Relaxed structures: P63/mmc MnAs(10-11) on R-3m NaLuS2(0001)

2 cells of MnAs(10-11) on 4 of NaLuS2(0001), with [1-210] along [11-20]; the film is strained by +3.5% and +2.3% in the plane and −3.2% along its normal. The learned potential PET-MAD placed the film on the substrate, for up to three pairs of terminations. DFT then relaxed up to 6 Å on each side of the interface, with the rest of the substrate held and the rest of the film rigid, and the same atoms of each slab alone.

The interface (20 As, 12 Lu, 20 Mn, 12 Na and 24 S atoms), relaxed in r2SCAN+rVV10:
88
Lattice="-1.9324 3.347 0 -11.5945 -6.6941 0 0 0 46.08" pbc="T T F"
Na -9.688 -3.361 6.859
Na -3.891 -0.014 6.859
S -7.727 -4.46 8.228
S -1.93 -1.113 8.228
S -11.602 -4.465 8.27
S -5.805 -1.118 8.27
Lu -7.717 -2.224 9.726
Lu -1.919 1.123 9.726
Lu -9.686 -5.589 9.755
Lu -3.889 -2.242 9.755
S -5.811 -3.354 11.229
S -9.65 -3.338 11.223
S -3.853 0.009 11.223
S -0.014 -0.007 11.229
Na -11.595 -4.463 13.004
Na -7.73 -4.463 13.004
Na -5.797 -1.116 13.004
Na -1.932 -1.116 13.004
S -9.662 -5.578 14.796
S -7.73 -2.231 14.796
S -3.865 -2.231 14.796
S -1.932 1.116 14.796
Lu -9.662 -3.347 16.274
Lu -5.797 -3.347 16.274
Lu -3.865 0 16.274
Lu 0 0 16.274
S -11.595 -4.463 17.752
S -7.73 -4.463 17.752
S -5.797 -1.116 17.752
S -1.932 -1.116 17.752
Na -9.662 -5.578 19.543
Na -7.73 -2.231 19.543
Na -3.865 -2.231 19.543
Na -1.932 1.116 19.543
S -5.829 -3.366 21.292
S -3.817 0.027 21.329
S -11.588 -6.691 21.361
S -9.625 -3.325 21.388
Lu -5.778 -1.105 22.693
Lu -11.589 -4.46 22.83
Lu -7.707 -4.449 22.868
Lu -3.852 2.239 22.872
S -3.889 -2.246 24.145
S -11.586 -2.227 24.253
S -7.665 -2.193 24.421
S -1.922 1.121 24.362
Na -9.818 -3.438 25.85
Na -5.409 -0.893 25.917
Mn -1.744 1.222 26.806
Mn -8.519 -0.46 26.996
As -11.448 -4.382 28.077
As -6.554 0.676 28.092
As -3.527 2.423 28.307
As -8.425 -2.637 28.373
Mn -10.936 -1.855 28.461
Mn -4.054 -0.112 28.501
Mn -13.128 -3.12 29.669
Mn -6.357 -1.442 29.674
As -11.128 -1.966 30.95
Mn -8.579 -2.725 31.027
As -4.351 -0.284 30.964
Mn -3.731 2.305 31.006
As -1.196 1.537 31.249
As -7.964 -0.139 31.258
Mn -10.782 -3.997 32.456
Mn -5.951 1.023 32.456
As -8.742 -2.819 33.591
As -3.911 2.201 33.591
Mn -8.141 -0.241 33.818
Mn -1.377 1.433 33.818
As -12.37 -2.683 34.044
As -5.607 -1.01 34.044
Mn -10.33 -1.505 35.179
Mn -3.567 0.168 35.179
As -8.29 -0.327 36.313
As -1.527 1.346 36.313
Mn -12.52 -2.769 36.54
Mn -5.756 -1.096 36.54
As -9.986 -3.538 36.767
As -5.155 1.483 36.767
Mn -7.946 -2.36 37.902
Mn -3.115 2.661 37.902
As -12.669 -2.856 39.036
As -5.906 -1.182 39.036
Mn -10.136 -3.624 39.263
Mn -5.305 1.396 39.263
As -9.534 -1.046 39.49
As -2.771 0.628 39.49

The strained slab of P63/mmc MnAs(10-11) alone (20 As and 20 Mn atoms), relaxed in r2SCAN+rVV10:
40
Lattice="-1.9324 3.347 0 -11.5945 -6.6941 0 0 0 25.6" pbc="T T F"
Mn -8.298 -0.335 6.805
Mn -1.534 1.339 6.805
As -11.142 -4.209 7.548
As -6.311 0.812 7.548
As -8.242 -2.534 7.968
Mn -10.716 -1.731 7.96
Mn -3.953 -0.058 7.96
As -3.411 2.487 7.968
Mn -12.907 -2.996 9.195
Mn -6.144 -1.323 9.195
As -10.91 -1.843 10.477
As -4.146 -0.169 10.477
Mn -8.358 -2.601 10.595
Mn -3.527 2.419 10.596
As -7.75 -0.018 10.793
As -0.986 1.655 10.793
Mn -10.576 -3.882 12.006
Mn -5.746 1.139 12.006
As -8.536 -2.704 13.14
As -3.705 2.317 13.14
Mn -7.935 -0.126 13.367
Mn -1.172 1.548 13.367
As -12.165 -2.568 13.594
As -5.401 -0.894 13.594
Mn -10.125 -1.39 14.729
Mn -3.361 0.284 14.729
As -8.085 -0.212 15.863
As -1.321 1.462 15.863
Mn -12.314 -2.654 16.09
Mn -5.551 -0.98 16.09
As -9.781 -3.422 16.317
As -4.95 1.598 16.317
Mn -7.74 -2.244 17.451
Mn -2.909 2.776 17.451
As -12.464 -2.74 18.586
As -5.7 -1.067 18.586
Mn -9.93 -3.509 18.813
Mn -5.099 1.512 18.813
As -9.329 -0.93 19.04
As -2.565 0.743 19.04

The interface (20 As, 12 Lu, 20 Mn, 12 Na and 24 S atoms), relaxed in r2SCAN+rVV10:
88
Lattice="-1.9324 3.347 0 -11.5945 -6.6941 0 0 0 48" pbc="T T F"
Na -9.688 -3.361 7.386
Na -3.891 -0.014 7.386
S -11.602 -4.465 8.797
S -7.727 -4.46 8.755
S -5.805 -1.118 8.797
S -1.93 -1.113 8.755
Lu -9.686 -5.589 10.282
Lu -7.717 -2.224 10.254
Lu -3.889 -2.242 10.282
Lu -1.919 1.123 10.254
S -5.811 -3.354 11.757
S -9.65 -3.338 11.751
S -3.853 0.009 11.751
S -0.014 -0.007 11.757
Na -11.595 -4.463 13.532
Na -7.73 -4.463 13.532
Na -5.797 -1.116 13.532
Na -1.932 -1.116 13.532
S -9.662 -5.578 15.323
S -7.73 -2.231 15.323
S -3.865 -2.231 15.323
S -1.932 1.116 15.323
Lu -9.662 -3.347 16.801
Lu -5.797 -3.347 16.801
Lu -3.865 0 16.801
Lu 0 0 16.801
S -11.595 -4.463 18.279
S -7.73 -4.463 18.279
S -5.797 -1.116 18.279
S -1.932 -1.116 18.279
Na -9.662 -5.578 20.071
Na -7.73 -2.231 20.071
Na -3.865 -2.231 20.071
Na -1.932 1.116 20.071
S -13.494 -3.33 21.832
S -3.892 -0.016 21.814
S -7.783 -0.032 21.902
S -9.607 -3.32 21.98
Lu -5.807 -1.122 23.304
Lu -1.904 -1.098 23.283
Lu -11.622 -4.482 23.372
Lu -9.654 -1.116 23.471
S -3.88 -2.239 24.692
S -11.621 -2.251 24.818
S -1.965 1.099 24.752
S -7.655 -2.198 25.056
Na -3.992 -0.069 26.176
Na -9.742 -3.4 26.35
Mn -7.257 -1.999 27.677
As -6.674 0.564 27.942
As -11.665 -4.569 28.078
As -9.593 -1.116 28.421
Mn -2.449 2.98 28.368
As -2.83 0.528 28.574
Mn -11.731 -2.369 29.482
Mn -5.033 -0.727 29.464
As -7.003 -1.866 30.671
Mn -9.487 -1.069 30.898
As -2.147 3.164 30.866
Mn -2.772 0.572 31.004
As -10.096 -3.654 31.114
As -5.303 1.345 31.121
Mn -7.309 0.187 32.335
Mn -12.118 -4.823 32.388
As -9.328 -0.98 33.488
As -2.565 0.693 33.488
Mn -9.929 -3.558 33.715
Mn -5.098 1.462 33.715
As -12.463 -2.79 33.942
As -5.7 -1.117 33.942
Mn -7.74 -2.294 35.076
Mn -2.909 2.726 35.076
As -9.78 -3.472 36.211
As -4.949 1.548 36.211
Mn -12.314 -2.704 36.438
Mn -5.55 -1.03 36.438
As -8.084 -0.262 36.665
As -1.32 1.412 36.665
Mn -10.124 -1.44 37.799
Mn -3.361 0.234 37.799
As -12.164 -2.618 38.934
As -5.401 -0.944 38.934
Mn -7.934 -0.175 39.161
Mn -1.171 1.498 39.161
As -8.536 -2.754 39.388
As -3.705 2.267 39.388
Mn -10.576 -3.932 40.522
Mn -5.745 1.089 40.522

The strained slab of P63/mmc MnAs(10-11) alone (20 As and 20 Mn atoms), relaxed in r2SCAN+rVV10:
40
Lattice="-1.9324 3.347 0 -11.5945 -6.6941 0 0 0 25.6" pbc="T T F"
As -11.603 -4.535 6.541
As -6.772 0.485 6.541
Mn -7.309 -2.056 6.879
As -9.666 -1.186 6.935
As -2.902 0.488 6.935
Mn -2.478 2.965 6.879
Mn -11.756 -2.392 7.983
Mn -4.993 -0.718 7.983
As -6.994 -1.871 9.346
As -2.162 3.149 9.346
Mn -9.537 -1.109 9.442
Mn -2.774 0.564 9.442
As -10.156 -3.699 9.636
As -5.325 1.322 9.636
Mn -12.185 -4.867 10.904
Mn -7.354 0.153 10.904
As -9.397 -1.025 12.006
As -2.634 0.648 12.006
Mn -9.998 -3.604 12.233
Mn -5.167 1.417 12.233
As -12.532 -2.835 12.46
As -5.769 -1.162 12.46
Mn -7.809 -2.339 13.594
Mn -2.978 2.681 13.594
As -9.849 -3.517 14.729
As -5.018 1.503 14.729
Mn -12.383 -2.749 14.956
Mn -5.619 -1.075 14.956
As -8.153 -0.307 15.182
As -1.389 1.367 15.182
Mn -10.193 -1.485 16.317
Mn -3.429 0.189 16.317
As -12.233 -2.662 17.451
As -5.47 -0.989 17.451
Mn -8.003 -0.22 17.678
Mn -1.24 1.453 17.678
As -8.605 -2.799 17.905
As -3.774 2.222 17.905
Mn -10.645 -3.977 19.04
Mn -5.814 1.044 19.04
